Relaxed structures: P63/mmc Al5C3N(0001) on P63/mmc K3As(10-10)

6 cells of Al5C3N(0001) on 1 of K3As(10-10), with [1-100] along [1-210]; the film is strained by +2.0% and +0.0% in the plane and −0.3% along its normal. The learned potential PET-MAD placed the film on the substrate, for up to three pairs of terminations. DFT then relaxed up to 6 Å on each side of the interface, with the rest of the substrate held and the rest of the film rigid, and the same atoms of each slab alone.

The interface (60 Al, 10 As, 36 C, 30 K and 12 N atoms), relaxed in r2SCAN+rVV10:
148
Lattice="5.7547 0 0 0 10.17 0 0 0 60.48" pbc="T T F"
K 2.877 7.632 7.167
K 5.749 0.759 8.767
K 5.747 4.322 8.764
As 5.746 7.625 8.986
As 2.869 2.536 10.386
K 2.866 5.908 10.549
K 2.871 9.344 10.556
K 5.75 2.539 12.102
K 5.752 7.619 12.256
K 2.877 0.833 13.836
K 2.877 4.252 13.836
As 2.877 7.628 13.836
As 0 2.542 15.497
K 0 5.918 15.497
K 0 9.337 15.497
K 2.877 2.542 17.158
K 2.877 7.628 17.158
K 0 0.833 18.82
K 0 4.252 18.82
As 0 7.628 18.82
As 2.877 2.542 20.481
K 2.877 5.918 20.481
K 2.877 9.337 20.481
K 0 2.542 22.142
K 0 7.628 22.142
K 2.877 0.833 23.803
K 2.877 4.252 23.803
As 2.877 7.628 23.803
As 0 2.542 25.465
K 0 5.918 25.465
K 0 9.337 25.465
K 2.874 2.526 27.088
K 2.884 7.623 27.333
K 5.738 0.774 28.783
K 5.75 4.283 28.756
As 0.009 7.614 29.041
As 2.896 2.532 30.322
K 2.854 5.812 30.786
K 2.826 9.43 30.812
K 0.02 2.56 31.94
N 4.593 0.863 34.583
N 1.673 2.554 34.611
N 4.593 4.245 34.583
N 1.718 5.949 34.591
N 4.586 7.638 34.596
N 1.718 9.328 34.59
Al 3.605 2.553 34.673
Al 0.762 7.638 34.723
Al 0.767 0.842 34.781
Al 0.767 4.265 34.782
Al 3.648 5.943 34.751
Al 3.648 9.334 34.751
Al 4.58 0.871 36.608
Al 1.707 2.554 36.619
Al 4.58 4.236 36.608
Al 1.714 5.953 36.622
Al 4.591 7.639 36.616
Al 1.714 9.324 36.621
C 0.765 0.851 36.915
C 3.636 2.554 36.912
C 0.765 4.256 36.915
C 3.649 5.941 36.912
C 0.768 7.639 36.916
C 3.649 9.336 36.912
Al 0.758 0.855 38.833
Al 3.634 2.554 38.83
Al 0.757 4.252 38.833
Al 3.64 5.941 38.831
Al 0.759 7.639 38.834
Al 3.64 9.336 38.831
C 4.609 0.859 39.816
C 1.732 2.554 39.816
C 4.609 4.249 39.816
C 1.732 5.944 39.816
C 4.609 7.639 39.816
C 1.732 9.334 39.816
Al 2.7 0.859 40.805
Al 5.578 2.554 40.805
Al 2.7 4.248 40.805
Al 5.578 5.944 40.805
Al 2.7 7.638 40.805
Al 5.578 9.334 40.805
C 2.69 0.86 42.723
C 5.567 2.555 42.723
C 2.69 4.25 42.723
C 5.567 5.945 42.723
C 2.69 7.64 42.723
C 5.567 9.335 42.723
Al 4.625 0.86 43.01
Al 1.748 2.555 43.01
Al 4.625 4.25 43.01
Al 1.748 5.945 43.01
Al 4.625 7.64 43.01
Al 1.748 9.335 43.01
Al 2.692 0.859 44.99
N 4.624 0.86 44.991
N 1.746 2.555 44.991
Al 5.569 2.554 44.99
Al 2.692 4.249 44.99
N 4.624 4.25 44.991
N 1.746 5.944 44.991
Al 5.569 5.944 44.99
Al 2.692 7.639 44.99
N 4.624 7.639 44.991
N 1.746 9.335 44.991
Al 5.569 9.334 44.99
Al 4.625 0.86 46.972
Al 1.747 2.555 46.972
Al 4.625 4.25 46.972
Al 1.747 5.945 46.972
Al 4.625 7.64 46.972
Al 1.747 9.335 46.972
C 2.69 0.86 47.258
C 5.567 2.555 47.258
C 2.69 4.25 47.258
C 5.567 5.945 47.258
C 2.69 7.64 47.258
C 5.567 9.335 47.258
Al 2.696 0.856 49.172
Al 5.573 2.55 49.172
Al 2.696 4.245 49.172
Al 5.573 5.941 49.172
Al 2.696 7.636 49.172
Al 5.573 9.331 49.172
C 4.603 0.857 50.154
C 1.726 2.552 50.154
C 4.603 4.247 50.154
C 1.726 5.942 50.154
C 4.603 7.637 50.154
C 1.726 9.332 50.154
Al 0.757 0.857 51.155
Al 3.635 2.552 51.155
Al 0.757 4.247 51.155
Al 3.635 5.942 51.155
Al 0.757 7.637 51.155
Al 3.635 9.332 51.155
C 0.76 0.857 53.098
C 3.637 2.552 53.098
C 0.76 4.247 53.098
C 3.637 5.942 53.098
C 0.76 7.637 53.098
C 3.637 9.332 53.098
Al 4.581 0.857 53.326
Al 1.704 2.552 53.326
Al 4.581 4.247 53.326
Al 1.704 5.942 53.326
Al 4.581 7.637 53.326
Al 1.704 9.332 53.326

The slab of P63/mmc K3As(10-10) alone (10 As and 30 K atoms), relaxed in r2SCAN+rVV10:
40
Lattice="5.7547 0 0 0 10.17 0 0 0 38.4" pbc="T T F"
K 2.877 7.632 6.728
K 5.749 0.759 8.329
K 5.747 4.322 8.325
As 5.746 7.625 8.548
As 2.869 2.536 9.947
K 2.866 5.908 10.111
K 2.871 9.344 10.117
K 5.75 2.539 11.664
K 5.752 7.619 11.817
K 2.877 0.833 13.397
K 2.877 4.252 13.397
As 2.877 7.628 13.397
As 0 2.542 15.058
K 0 5.918 15.058
K 0 9.337 15.058
K 2.877 2.542 16.72
K 2.877 7.628 16.72
K 0 0.833 18.381
K 0 4.252 18.381
As 0 7.628 18.381
As 2.877 2.542 20.042
K 2.877 5.918 20.042
K 2.877 9.337 20.042
K 0 2.542 21.703
K 0 7.628 21.703
K 2.877 0.833 23.365
K 2.877 4.252 23.365
As 2.877 7.628 23.365
As 0 2.542 25.026
K 0 5.918 25.026
K 0 9.337 25.026
K 2.877 2.519 26.624
K 2.882 7.623 26.782
K 5.752 0.803 28.31
K 0.007 4.265 28.283
As 0.002 7.618 28.482
As 2.869 2.532 29.887
K 2.882 5.834 30.091
K 2.875 9.404 30.119
K 5.752 2.561 31.672

The strained slab of P63/mmc Al5C3N(0001) alone (60 Al, 36 C and 12 N atoms), relaxed in r2SCAN+rVV10:
108
Lattice="5.7547 0 0 0 10.17 0 0 0 32" pbc="T T F"
N 4.585 0.858 6.636
N 1.708 2.553 6.636
N 4.586 4.248 6.636
N 1.708 5.944 6.636
N 4.585 7.638 6.636
N 1.708 9.333 6.636
Al 0.762 0.858 6.773
Al 3.639 2.553 6.773
Al 0.762 4.248 6.773
Al 3.639 5.943 6.773
Al 0.761 7.638 6.773
Al 3.639 9.333 6.773
Al 4.586 0.858 8.648
Al 1.709 2.553 8.648
Al 4.586 4.248 8.648
Al 1.709 5.943 8.648
Al 4.586 7.638 8.648
Al 1.709 9.333 8.648
C 0.766 0.859 8.955
C 3.644 2.553 8.955
C 0.766 4.248 8.955
C 3.644 5.943 8.955
C 0.766 7.638 8.955
C 3.644 9.334 8.955
Al 0.757 0.859 10.868
Al 3.635 2.554 10.868
Al 0.757 4.249 10.868
Al 3.635 5.944 10.868
Al 0.758 7.639 10.868
Al 3.635 9.334 10.868
C 4.607 0.86 11.861
C 1.73 2.555 11.861
C 4.607 4.25 11.861
C 1.73 5.945 11.861
C 4.607 7.64 11.861
C 1.73 9.335 11.861
Al 2.698 0.86 12.85
Al 5.576 2.555 12.85
Al 2.698 4.25 12.85
Al 5.576 5.945 12.85
Al 2.698 7.64 12.85
Al 5.576 9.335 12.85
C 2.688 0.861 14.767
C 5.565 2.556 14.767
C 2.688 4.251 14.767
C 5.565 5.946 14.767
C 2.688 7.641 14.767
C 5.565 9.336 14.767
Al 4.623 0.861 15.054
Al 1.746 2.556 15.054
Al 4.623 4.251 15.054
Al 1.746 5.946 15.054
Al 4.623 7.641 15.054
Al 1.746 9.336 15.054
Al 2.689 0.86 17.035
N 4.621 0.861 17.035
N 1.744 2.556 17.035
Al 5.567 2.555 17.035
Al 2.689 4.25 17.035
N 4.621 4.251 17.035
N 1.744 5.946 17.035
Al 5.567 5.945 17.035
Al 2.689 7.64 17.035
N 4.621 7.641 17.035
N 1.744 9.336 17.035
Al 5.567 9.335 17.035
Al 4.622 0.861 19.017
Al 1.745 2.556 19.017
Al 4.622 4.251 19.017
Al 1.745 5.946 19.017
Al 4.622 7.641 19.017
Al 1.745 9.336 19.017
C 2.688 0.861 19.303
C 5.565 2.556 19.303
C 2.688 4.251 19.303
C 5.565 5.946 19.303
C 2.688 7.641 19.303
C 5.565 9.336 19.303
Al 2.693 0.857 21.217
Al 5.571 2.552 21.217
Al 2.693 4.247 21.217
Al 5.571 5.942 21.217
Al 2.693 7.637 21.217
Al 5.571 9.332 21.217
C 4.601 0.858 22.199
C 1.723 2.553 22.199
C 4.601 4.248 22.199
C 1.723 5.943 22.199
C 4.601 7.638 22.199
C 1.723 9.333 22.199
Al 0.755 0.858 23.2
Al 3.632 2.553 23.2
Al 0.755 4.248 23.2
Al 3.632 5.943 23.2
Al 0.755 7.638 23.2
Al 3.632 9.333 23.2
C 0.757 0.858 25.143
C 3.635 2.553 25.143
C 0.757 4.248 25.143
C 3.635 5.943 25.143
C 0.757 7.638 25.143
C 3.635 9.333 25.143
Al 4.579 0.858 25.37
Al 1.702 2.553 25.37
Al 4.579 4.248 25.37
Al 1.702 5.943 25.37
Al 4.579 7.638 25.37
Al 1.702 9.333 25.37

The interface (60 Al, 10 As, 36 C, 30 K and 12 N atoms), relaxed in r2SCAN+rVV10:
148
Lattice="5.7547 0 0 0 10.17 0 0 0 60.48" pbc="T T F"
K 2.877 7.632 7.181
K 5.749 0.759 8.781
K 5.747 4.322 8.778
As 5.746 7.625 9
As 2.869 2.536 10.4
K 2.866 5.908 10.563
K 2.871 9.344 10.569
K 5.75 2.539 12.116
K 5.752 7.619 12.269
K 2.877 0.833 13.849
K 2.877 4.252 13.849
As 2.877 7.628 13.849
As 0 2.542 15.511
K 0 5.918 15.511
K 0 9.337 15.511
K 2.877 2.542 17.172
K 2.877 7.628 17.172
K 0 0.833 18.833
K 0 4.252 18.833
As 0 7.628 18.833
As 2.877 2.542 20.495
K 2.877 5.918 20.495
K 2.877 9.337 20.495
K 0 2.542 22.156
K 0 7.628 22.156
K 2.877 0.833 23.817
K 2.877 4.252 23.817
As 2.877 7.628 23.817
As 0 2.542 25.478
K 0 5.918 25.478
K 0 9.337 25.478
K 2.889 2.547 27.095
K 2.888 7.608 27.339
K 0.02 0.784 28.745
K 0.02 4.309 28.775
As 0.02 7.632 29.069
As 2.998 2.542 30.328
K 2.907 5.821 30.8
K 2.916 9.418 30.756
K 0.168 2.499 31.852
Al 1.536 0.8 34.598
Al 4.343 2.496 34.598
Al 1.538 4.191 34.594
Al 4.415 5.886 34.578
Al 1.518 7.581 34.571
Al 4.414 9.275 34.577
C 5.345 0.813 34.78
C 5.346 4.179 34.78
C 2.477 5.892 34.786
C 5.349 7.581 34.814
C 2.476 9.27 34.787
C 2.437 2.496 34.868
Al 5.359 0.804 36.73
Al 5.361 4.187 36.73
Al 2.484 5.893 36.733
Al 5.36 7.581 36.749
Al 2.484 9.268 36.734
Al 2.463 2.496 36.782
C 1.505 0.792 37.746
C 4.391 2.496 37.74
C 1.506 4.2 37.746
C 4.387 5.883 37.734
C 1.514 7.581 37.735
C 4.387 9.278 37.734
Al 3.42 0.791 38.73
Al 0.523 2.496 38.734
Al 3.42 4.201 38.73
Al 0.543 5.879 38.729
Al 3.413 7.58 38.73
Al 0.542 9.283 38.729
C 3.423 0.801 40.646
C 0.546 2.496 40.646
C 3.423 4.191 40.646
C 0.546 5.886 40.646
C 3.423 7.581 40.646
C 0.546 9.276 40.646
Al 1.489 0.801 40.932
Al 4.366 2.496 40.932
Al 1.489 4.191 40.932
Al 4.366 5.886 40.932
Al 1.489 7.581 40.932
Al 4.366 9.276 40.932
N 1.489 0.801 42.913
Al 3.421 0.801 42.913
Al 0.544 2.496 42.913
N 4.367 2.496 42.913
N 1.489 4.191 42.913
Al 3.421 4.191 42.913
Al 0.544 5.886 42.913
N 4.367 5.886 42.913
N 1.489 7.581 42.913
Al 3.421 7.581 42.913
Al 0.544 9.276 42.913
N 4.367 9.276 42.913
Al 1.489 0.8 44.893
Al 4.366 2.495 44.893
Al 1.489 4.19 44.893
Al 4.366 5.885 44.893
Al 1.489 7.58 44.893
Al 4.366 9.275 44.893
C 3.423 0.8 45.18
C 0.546 2.495 45.18
C 3.423 4.19 45.18
C 0.546 5.885 45.18
C 3.423 7.58 45.18
C 0.546 9.275 45.18
Al 3.414 0.801 47.097
Al 0.537 2.496 47.097
Al 3.414 4.191 47.097
Al 0.537 5.886 47.097
Al 3.414 7.581 47.097
Al 0.537 9.276 47.097
C 1.505 0.8 48.087
C 4.382 2.495 48.087
C 1.505 4.19 48.087
C 4.382 5.885 48.087
C 1.505 7.58 48.087
C 4.382 9.275 48.087
Al 5.353 0.8 49.074
Al 2.476 2.495 49.074
Al 5.353 4.19 49.074
Al 2.476 5.885 49.074
Al 5.353 7.58 49.074
Al 2.476 9.275 49.074
C 5.348 0.797 50.987
C 2.471 2.492 50.987
C 5.348 4.187 50.987
C 2.471 5.882 50.987
C 5.348 7.577 50.987
C 2.471 9.272 50.987
Al 1.528 0.797 51.303
Al 4.405 2.492 51.303
Al 1.528 4.187 51.303
Al 4.405 5.882 51.303
Al 1.528 7.577 51.303
Al 4.405 9.272 51.303
Al 5.349 0.797 53.182
Al 2.472 2.492 53.182
Al 5.349 4.187 53.182
Al 2.472 5.882 53.182
Al 5.349 7.577 53.182
Al 2.472 9.272 53.182
N 1.525 0.797 53.322
N 4.402 2.492 53.322
N 1.525 4.187 53.322
N 4.402 5.882 53.322
N 1.525 7.577 53.322
N 4.402 9.272 53.322

The strained slab of P63/mmc Al5C3N(0001) alone (60 Al, 36 C and 12 N atoms), relaxed in r2SCAN+rVV10:
108
Lattice="5.7547 0 0 0 10.17 0 0 0 32" pbc="T T F"
Al 1.541 0.802 6.639
Al 4.419 2.497 6.639
Al 1.542 4.192 6.639
Al 4.419 5.887 6.639
Al 1.541 7.582 6.639
Al 4.418 9.277 6.639
C 5.363 0.802 6.853
C 2.486 2.497 6.853
C 5.364 4.192 6.853
C 2.486 5.887 6.853
C 5.363 7.582 6.853
C 2.485 9.277 6.853
Al 5.374 0.803 8.791
Al 2.497 2.498 8.791
Al 5.374 4.193 8.791
Al 2.497 5.888 8.791
Al 5.374 7.583 8.791
Al 2.496 9.278 8.791
C 1.525 0.803 9.79
C 4.403 2.498 9.79
C 1.525 4.193 9.79
C 4.403 5.888 9.79
C 1.525 7.583 9.79
C 4.403 9.278 9.79
Al 3.431 0.803 10.78
Al 0.554 2.498 10.78
Al 3.431 4.193 10.78
Al 0.554 5.888 10.78
Al 3.431 7.583 10.78
Al 0.554 9.278 10.78
C 3.439 0.805 12.696
C 0.561 2.5 12.696
C 3.439 4.195 12.696
C 0.561 5.89 12.696
C 3.439 7.585 12.696
C 0.561 9.28 12.696
Al 1.504 0.805 12.982
Al 4.382 2.5 12.982
Al 1.504 4.195 12.982
Al 4.382 5.89 12.982
Al 1.504 7.585 12.982
Al 4.382 9.28 12.982
N 1.505 0.805 14.963
Al 3.437 0.805 14.963
Al 0.56 2.5 14.963
N 4.383 2.5 14.963
N 1.505 4.195 14.963
Al 3.437 4.195 14.963
Al 0.56 5.89 14.963
N 4.383 5.89 14.963
N 1.505 7.585 14.963
Al 3.437 7.585 14.963
Al 0.56 9.28 14.963
N 4.383 9.28 14.963
Al 1.504 0.804 16.943
Al 4.382 2.499 16.943
Al 1.504 4.194 16.943
Al 4.382 5.889 16.943
Al 1.504 7.584 16.943
Al 4.382 9.279 16.943
C 3.439 0.804 17.23
C 0.561 2.499 17.23
C 3.439 4.194 17.23
C 0.561 5.889 17.23
C 3.439 7.584 17.23
C 0.561 9.279 17.23
Al 3.43 0.805 19.147
Al 0.553 2.5 19.147
Al 3.43 4.195 19.147
Al 0.553 5.89 19.147
Al 3.43 7.585 19.147
Al 0.553 9.28 19.147
C 1.521 0.804 20.137
C 4.398 2.499 20.137
C 1.521 4.194 20.137
C 4.398 5.889 20.137
C 1.521 7.584 20.137
C 4.398 9.279 20.137
Al 5.369 0.804 21.124
Al 2.492 2.499 21.124
Al 5.369 4.194 21.124
Al 2.492 5.889 21.124
Al 5.369 7.584 21.124
Al 2.492 9.279 21.124
C 5.364 0.801 23.037
C 2.487 2.496 23.037
C 5.364 4.191 23.037
C 2.487 5.886 23.037
C 5.364 7.581 23.037
C 2.487 9.276 23.037
Al 1.544 0.801 23.352
Al 4.421 2.496 23.352
Al 1.544 4.191 23.352
Al 4.421 5.886 23.352
Al 1.544 7.581 23.352
Al 4.421 9.276 23.352
Al 5.365 0.801 25.232
Al 2.488 2.496 25.232
Al 5.365 4.191 25.232
Al 2.488 5.886 25.232
Al 5.365 7.581 25.232
Al 2.488 9.276 25.232
N 1.541 0.801 25.372
N 4.418 2.496 25.372
N 1.541 4.191 25.372
N 4.418 5.886 25.372
N 1.541 7.581 25.372
N 4.418 9.276 25.372
